Relaxed structures: P4/nmm CaHCl(001) on P21/m PbTi3O7(001)

5 cells of CaHCl(001) on 3 of PbTi3O7(001), with [100] along [010]; the film is strained by +3.8% and +0.0% in the plane and −2.4% along its normal. The learned potential PET-MAD placed the film on the substrate, for up to three pairs of terminations. DFT then relaxed up to 6 Å on each side of the interface, with the rest of the substrate held and the rest of the film rigid, and the same atoms of each slab alone.

The interface (30 Ca, 30 Cl, 30 H, 84 O, 12 Pb and 36 Ti atoms), relaxed in r2SCAN+rVV10:
222
Lattice="3.8079 0 0 0 19.7543 0 0 0 53.76" pbc="T T F"
O 0.955 0.889 6.737
O 0.955 7.474 6.737
O 0.955 14.059 6.737
O 0.955 3.872 7.216
O 0.955 10.457 7.216
O 0.955 17.042 7.216
Ti 0.956 5.826 7.464
Ti 0.956 12.411 7.464
Ti 0.956 18.995 7.464
O 2.858 5.766 7.757
O 2.858 12.35 7.757
O 2.858 18.935 7.757
Ti 0.956 2.302 8.015
Ti 0.956 8.887 8.015
Ti 0.956 15.472 8.015
O 2.858 1.983 8.596
O 2.858 8.568 8.596
O 2.858 15.153 8.596
O 0.954 6.561 9.223
O 0.954 13.146 9.223
O 0.954 19.731 9.223
Ti 2.859 6.417 9.633
Ti 2.859 13.002 9.633
Ti 2.859 19.587 9.633
O 0.954 2.863 10.014
O 0.954 9.448 10.014
O 0.954 16.033 10.014
O 2.86 4.82 10.346
O 2.86 11.405 10.346
O 2.86 17.989 10.346
Ti 2.854 2.895 10.48
Ti 2.854 9.48 10.48
Ti 2.854 16.065 10.48
O 2.855 0.94 11.143
O 2.855 7.525 11.143
O 2.855 14.11 11.143
O 2.856 3.151 12.303
O 2.856 9.736 12.303
O 2.856 16.321 12.303
Pb 0.952 4.875 12.554
Pb 0.952 11.46 12.554
Pb 0.952 18.045 12.554
Ti 2.856 1.275 13.085
Ti 2.856 7.86 13.085
Ti 2.856 14.445 13.085
O 0.952 1.482 13.372
O 0.952 8.067 13.372
O 0.952 14.652 13.372
O 2.856 6.071 13.573
O 2.856 12.656 13.573
O 2.856 19.241 13.573
O 0.952 4.048 14.742
O 0.952 10.633 14.742
O 0.952 17.218 14.742
O 2.856 2.053 14.943
O 2.856 8.638 14.943
O 2.856 15.222 14.943
Ti 0.952 2.26 15.23
Ti 0.952 8.844 15.23
Ti 0.952 15.429 15.23
Pb 2.856 5.244 15.762
Pb 2.856 11.829 15.762
Pb 2.856 18.414 15.762
O 0.952 0.384 16.012
O 0.952 6.968 16.012
O 0.952 13.553 16.012
O 0.952 2.64 17.186
O 0.952 9.225 17.186
O 0.952 15.81 17.186
Ti 0.952 0.667 17.81
Ti 0.952 7.252 17.81
Ti 0.952 13.837 17.81
O 0.952 5.335 18.099
O 0.952 11.92 18.099
O 0.952 18.504 18.099
O 2.856 0.746 18.214
O 2.856 7.33 18.214
O 2.856 13.915 18.214
Ti 0.952 3.701 18.779
Ti 0.952 10.285 18.779
Ti 0.952 16.87 18.779
O 2.856 3.442 19.24
O 2.856 10.027 19.24
O 2.856 16.611 19.24
O 0.952 1.618 19.689
O 0.952 8.203 19.689
O 0.952 14.788 19.689
Ti 2.856 1.359 20.15
Ti 2.856 7.944 20.15
Ti 2.856 14.529 20.15
O 0.952 4.314 20.715
O 0.952 10.899 20.715
O 0.952 17.484 20.715
O 2.856 6.31 20.83
O 2.856 12.895 20.83
O 2.856 19.479 20.83
Ti 2.856 4.393 21.118
Ti 2.856 10.977 21.118
Ti 2.856 17.562 21.118
O 2.856 2.462 21.707
O 2.856 8.971 21.73
O 2.857 15.581 21.719
O 2.856 4.711 22.909
O 2.855 11.197 22.919
O 2.855 17.814 22.922
Pb 0.951 6.484 23.012
Pb 0.952 19.602 23.108
Pb 0.954 13.05 23.161
Ti 2.856 2.831 23.673
Ti 2.856 9.357 23.73
Ti 2.865 16.002 23.763
O 2.856 1.055 24.028
O 0.952 3.012 24.021
O 0.952 16.077 24.021
O 2.856 7.487 24.122
O 0.952 9.407 24.055
O 2.856 14.118 24.137
O 0.952 18.969 25.293
O 2.856 3.487 25.533
O 2.856 10.168 25.475
O 2.857 16.684 25.591
O 0.952 12.286 25.721
Ti 0.952 3.556 25.917
Ti 0.952 10.376 25.901
Ti 0.953 17.261 25.905
O 0.952 5.436 26.113
Pb 2.856 0.572 26.401
Pb 2.856 6.757 26.392
Pb 2.856 13.535 26.372
O 0.952 2.193 27.069
O 0.952 9.668 27.442
O 0.952 17.489 27.59
Cl 2.856 4.145 28.905
Cl 2.855 11.908 28.918
Cl 2.855 15.393 29.023
Cl 2.855 0.004 29.192
Cl 2.855 7.654 29.193
Ca 0.951 9.79 29.832
Ca 0.951 17.57 29.877
Ca 0.951 2.014 29.951
Ca 0.951 5.821 30.321
Ca 0.951 13.711 30.299
H 2.855 9.813 31.239
H 2.855 2.007 31.279
H 0.951 11.705 31.347
H 2.855 17.621 31.251
H 0.951 19.705 31.334
H 0.951 3.842 31.383
H 0.951 7.833 31.41
H 0.951 15.7 31.389
H 2.855 5.801 31.497
H 2.855 13.68 31.481
Ca 2.855 19.656 32.532
Ca 2.855 3.82 32.729
Ca 2.855 7.851 32.656
Ca 2.855 11.709 32.672
Ca 2.855 15.743 32.683
Cl 0.951 1.877 33.689
Cl 0.951 5.827 33.689
Cl 0.951 9.778 33.689
Cl 0.951 13.729 33.689
Cl 0.951 17.68 33.689
Cl 2.855 3.852 35.673
Cl 2.855 7.803 35.673
Cl 2.855 11.754 35.673
Cl 2.855 15.705 35.673
Cl 2.855 19.656 35.673
Ca 0.951 1.877 36.702
Ca 0.951 5.828 36.702
Ca 0.951 9.778 36.702
Ca 0.951 13.729 36.702
Ca 0.951 17.68 36.702
H 2.855 1.877 38.001
H 0.951 3.852 38.007
H 2.855 5.828 38.001
H 0.951 7.803 38.007
H 2.855 9.778 38.001
H 0.951 11.754 38.007
H 2.855 13.729 38.001
H 0.951 15.705 38.007
H 2.855 17.68 38.001
H 0.951 19.656 38.007
Ca 2.855 3.852 39.305
Ca 2.855 7.803 39.305
Ca 2.855 11.754 39.305
Ca 2.855 15.705 39.305
Ca 2.855 19.655 39.305
Cl 0.951 1.877 40.335
Cl 0.951 5.827 40.335
Cl 0.951 9.778 40.335
Cl 0.951 13.729 40.335
Cl 0.951 17.68 40.335
Cl 2.855 3.852 42.319
Cl 2.855 7.803 42.319
Cl 2.855 11.754 42.319
Cl 2.855 15.705 42.319
Cl 2.855 19.656 42.319
Ca 0.948 1.879 43.348
Ca 0.948 5.83 43.348
Ca 0.948 9.781 43.348
Ca 0.948 13.732 43.348
Ca 0.948 17.683 43.348
H 2.852 1.879 44.628
H 0.949 3.855 44.638
H 2.852 5.83 44.628
H 0.949 7.806 44.638
H 2.852 9.781 44.628
H 0.949 11.757 44.638
H 2.852 13.731 44.628
H 0.949 15.708 44.638
H 2.852 17.682 44.628
H 0.949 19.659 44.638
Ca 2.856 3.854 45.922
Ca 2.856 7.805 45.922
Ca 2.856 11.756 45.922
Ca 2.856 15.707 45.922
Ca 2.856 19.658 45.922
Cl 0.951 1.882 47.041
Cl 0.951 5.833 47.041
Cl 0.951 9.784 47.041
Cl 0.951 13.735 47.041
Cl 0.951 17.686 47.041

The strained slab of P4/nmm CaHCl(001) alone (30 Ca, 30 Cl and 30 H atoms), relaxed in r2SCAN+rVV10:
90
Lattice="3.8079 0 0 0 19.7543 0 0 0 32" pbc="T T F"
Cl 2.852 3.845 6.96
Cl 2.853 7.794 6.964
Cl 2.85 11.747 6.963
Cl 2.844 15.697 6.964
Cl 2.852 19.649 6.959
Ca 0.952 1.871 8.081
Ca 0.951 5.82 8.084
Ca 0.951 9.771 8.084
Ca 0.949 13.723 8.087
Ca 0.952 17.672 8.085
H 2.853 1.869 9.365
H 0.951 3.841 9.376
H 2.852 5.819 9.365
H 0.949 7.794 9.375
H 2.854 9.771 9.365
H 0.95 11.743 9.377
H 2.851 13.721 9.367
H 0.948 15.693 9.378
H 2.852 17.67 9.366
H 0.953 19.649 9.375
Ca 2.855 3.842 10.658
Ca 2.854 7.794 10.659
Ca 2.855 11.745 10.657
Ca 2.854 15.696 10.659
Ca 2.856 19.646 10.655
Cl 0.949 1.862 11.688
Cl 0.949 5.813 11.688
Cl 0.949 9.764 11.688
Cl 0.949 13.715 11.688
Cl 0.949 17.666 11.688
Cl 2.853 3.838 13.673
Cl 2.853 7.789 13.673
Cl 2.853 11.74 13.673
Cl 2.853 15.691 13.673
Cl 2.853 19.641 13.673
Ca 0.95 1.862 14.702
Ca 0.95 5.813 14.702
Ca 0.95 9.764 14.702
Ca 0.95 13.715 14.702
Ca 0.95 17.666 14.702
H 2.854 1.863 16
H 0.95 3.838 16.007
H 2.854 5.813 16
H 0.95 7.789 16.007
H 2.854 9.764 16
H 0.95 11.74 16.007
H 2.854 13.715 16
H 0.95 15.691 16.007
H 2.854 17.666 16
H 0.95 19.641 16.007
Ca 2.854 3.838 17.305
Ca 2.854 7.788 17.305
Ca 2.854 11.739 17.305
Ca 2.854 15.69 17.305
Ca 2.854 19.641 17.305
Cl 0.949 1.862 18.334
Cl 0.949 5.813 18.334
Cl 0.949 9.764 18.334
Cl 0.949 13.715 18.334
Cl 0.949 17.666 18.334
Cl 2.853 3.838 20.318
Cl 2.853 7.789 20.318
Cl 2.853 11.74 20.318
Cl 2.853 15.691 20.318
Cl 2.853 19.641 20.318
Ca 0.946 1.865 21.347
Ca 0.946 5.816 21.347
Ca 0.946 9.767 21.347
Ca 0.946 13.718 21.347
Ca 0.946 17.669 21.347
H 2.851 1.865 22.628
H 0.948 3.841 22.637
H 2.851 5.815 22.628
H 0.948 7.792 22.637
H 2.851 9.766 22.628
H 0.948 11.742 22.637
H 2.851 13.717 22.628
H 0.948 15.693 22.637
H 2.851 17.668 22.628
H 0.948 19.644 22.637
Ca 2.854 3.84 23.921
Ca 2.854 7.791 23.921
Ca 2.854 11.742 23.921
Ca 2.854 15.693 23.921
Ca 2.854 19.644 23.921
Cl 0.949 1.868 25.041
Cl 0.949 5.819 25.041
Cl 0.949 9.77 25.041
Cl 0.949 13.721 25.041
Cl 0.949 17.672 25.041

The interface (30 Ca, 30 Cl, 30 H, 84 O, 12 Pb and 36 Ti atoms), relaxed in r2SCAN+rVV10:
222
Lattice="3.8079 0 0 0 19.7543 0 0 0 53.76" pbc="T T F"
O 2.854 1.172 6.815
O 2.854 7.757 6.815
O 2.854 14.341 6.815
Pb 0.947 2.668 7.068
Pb 0.947 9.253 7.068
Pb 0.947 15.838 7.068
O 2.854 4.562 7.974
Ti 2.851 6.394 8.021
O 2.854 11.147 7.974
Ti 2.851 12.979 8.021
O 2.854 17.732 7.974
Ti 2.851 19.564 8.021
O 0.948 6.572 8.312
O 0.948 13.157 8.312
O 0.948 19.742 8.312
O 0.948 2.515 9.379
O 0.948 9.1 9.379
O 0.948 15.685 9.379
O 2.852 0.556 9.838
O 2.852 7.141 9.838
O 2.852 13.726 9.838
Ti 0.949 0.778 10.104
Ti 0.949 7.363 10.104
Ti 0.949 13.948 10.104
Pb 2.853 3.824 10.225
Pb 2.853 10.409 10.225
Pb 2.853 16.994 10.225
O 0.948 5.472 10.827
O 0.948 12.057 10.827
O 0.948 18.642 10.827
O 0.949 1.133 11.999
O 0.949 7.718 11.999
O 0.949 14.303 11.999
Ti 0.952 5.727 12.62
Ti 0.952 12.312 12.62
Ti 0.952 18.896 12.62
O 0.952 3.81 12.908
O 0.952 10.395 12.908
O 0.952 16.979 12.908
O 2.856 5.806 13.024
O 2.856 12.39 13.024
O 2.856 18.975 13.024
Ti 0.952 2.176 13.589
Ti 0.952 8.76 13.589
Ti 0.952 15.345 13.589
O 2.856 1.917 14.05
O 2.856 8.502 14.05
O 2.856 15.086 14.05
O 0.952 0.093 14.498
O 0.952 6.678 14.498
O 0.952 13.263 14.498
Ti 2.856 6.419 14.96
Ti 2.856 13.004 14.96
Ti 2.856 19.589 14.96
O 0.952 2.789 15.524
O 0.952 9.374 15.524
O 0.952 15.959 15.524
O 2.856 4.785 15.64
O 2.856 11.37 15.64
O 2.856 17.954 15.64
Ti 2.856 2.868 15.928
Ti 2.856 9.453 15.928
Ti 2.856 16.037 15.928
O 2.856 0.895 16.552
O 2.856 7.479 16.552
O 2.856 14.064 16.552
O 2.856 3.151 17.726
O 2.856 9.736 17.726
O 2.856 16.321 17.726
Pb 0.952 4.875 17.977
Pb 0.952 11.46 17.977
Pb 0.952 18.045 17.977
Ti 2.856 1.275 18.508
Ti 2.856 7.86 18.508
Ti 2.856 14.445 18.508
O 0.952 1.482 18.795
O 0.952 8.067 18.795
O 0.952 14.652 18.795
O 2.856 6.071 18.996
O 2.856 12.656 18.996
O 2.856 19.241 18.996
O 0.952 4.048 20.165
O 0.952 10.633 20.165
O 0.952 17.218 20.165
O 2.856 2.053 20.366
O 2.856 8.638 20.366
O 2.856 15.222 20.366
Ti 0.952 2.26 20.653
Ti 0.952 8.844 20.653
Ti 0.952 15.429 20.653
Pb 2.856 5.244 21.184
Pb 2.856 11.829 21.184
Pb 2.856 18.414 21.184
O 0.952 0.384 21.435
O 0.952 6.968 21.435
O 0.952 13.553 21.435
O 0.953 2.594 22.581
O 0.949 9.202 22.608
O 0.948 15.756 22.621
Ti 0.952 7.263 23.242
Ti 0.953 0.642 23.251
Ti 0.951 13.842 23.276
O 0.952 5.326 23.381
O 0.947 11.903 23.444
O 0.95 18.472 23.392
O 2.857 0.673 23.713
O 2.855 7.29 23.693
O 2.853 13.871 23.786
Ti 0.954 3.721 24.067
Ti 0.945 16.89 24.145
Ti 0.945 10.305 24.154
O 2.858 3.571 24.467
O 2.848 10.108 24.634
O 2.849 16.725 24.596
O 0.954 1.586 25.104
O 0.951 8.159 25.129
O 0.949 14.73 25.205
Ti 2.858 1.268 25.675
Ti 2.857 7.828 25.667
Ti 2.854 14.406 25.784
O 0.954 4.356 25.94
O 0.945 10.897 26.019
O 0.945 17.557 25.969
Ti 2.857 4.309 26.215
O 2.86 6.253 26.406
Ti 2.833 10.816 26.431
Ti 2.84 17.509 26.364
O 2.855 12.816 26.545
O 2.86 19.488 26.526
O 2.861 2.663 26.94
O 2.862 9.099 27.103
O 2.858 15.857 27.109
Cl 1.007 18.181 28.906
Cl 0.975 6.234 28.978
Cl 1.003 10.681 28.957
Cl 0.978 14.216 29.051
Cl 0.974 2.44 29.236
Ca 2.883 8.37 29.822
Ca 2.888 16.175 29.955
Ca 2.885 0.488 30.12
Ca 2.89 12.426 30.204
Ca 2.882 4.382 30.277
H 0.982 8.413 31.169
H 2.883 6.444 31.35
H 2.892 10.333 31.295
H 0.984 16.255 31.312
H 2.892 18.222 31.306
H 0.982 0.399 31.372
H 0.985 12.352 31.448
H 2.886 14.339 31.411
H 2.882 2.414 31.479
H 0.979 4.441 31.468
Ca 0.98 6.441 32.634
Ca 0.985 10.342 32.614
Ca 0.985 18.21 32.616
Ca 0.98 2.418 32.706
Ca 0.983 14.331 32.683
Cl 2.886 0.472 33.684
Cl 2.886 4.423 33.684
Cl 2.886 8.374 33.684
Cl 2.886 12.325 33.684
Cl 2.886 16.276 33.684
Cl 0.982 2.448 35.668
Cl 0.982 6.399 35.668
Cl 0.982 10.35 35.668
Cl 0.982 14.3 35.668
Cl 0.982 18.251 35.668
Ca 2.886 0.472 36.697
Ca 2.886 4.423 36.697
Ca 2.886 8.374 36.697
Ca 2.886 12.325 36.697
Ca 2.886 16.276 36.697
H 0.982 0.472 37.996
H 2.886 2.448 38.002
H 0.982 4.423 37.996
H 2.886 6.399 38.002
H 0.982 8.374 37.996
H 2.886 10.35 38.002
H 0.982 12.325 37.996
H 2.886 14.301 38.002
H 0.982 16.276 37.996
H 2.886 18.251 38.002
Ca 0.982 2.448 39.3
Ca 0.982 6.399 39.3
Ca 0.982 10.349 39.3
Ca 0.982 14.3 39.3
Ca 0.982 18.251 39.3
Cl 2.886 0.472 40.33
Cl 2.886 4.423 40.33
Cl 2.886 8.374 40.33
Cl 2.886 12.325 40.33
Cl 2.886 16.276 40.33
Cl 0.982 2.448 42.314
Cl 0.982 6.399 42.314
Cl 0.982 10.35 42.314
Cl 0.982 14.3 42.314
Cl 0.982 18.251 42.314
Ca 2.883 0.475 43.343
Ca 2.883 4.426 43.343
Ca 2.883 8.377 43.343
Ca 2.883 12.328 43.343
Ca 2.883 16.279 43.343
H 0.979 0.474 44.623
H 2.884 2.451 44.633
H 0.979 4.425 44.623
H 2.884 6.402 44.633
H 0.979 8.376 44.623
H 2.884 10.352 44.633
H 0.979 12.327 44.623
H 2.884 14.303 44.633
H 0.979 16.278 44.623
H 2.884 18.254 44.633
Ca 0.983 2.45 45.916
Ca 0.983 6.401 45.916
Ca 0.983 10.352 45.916
Ca 0.983 14.303 45.916
Ca 0.983 18.253 45.916
Cl 2.885 0.478 47.036
Cl 2.885 4.429 47.036
Cl 2.885 8.38 47.036
Cl 2.885 12.331 47.036
Cl 2.885 16.281 47.036
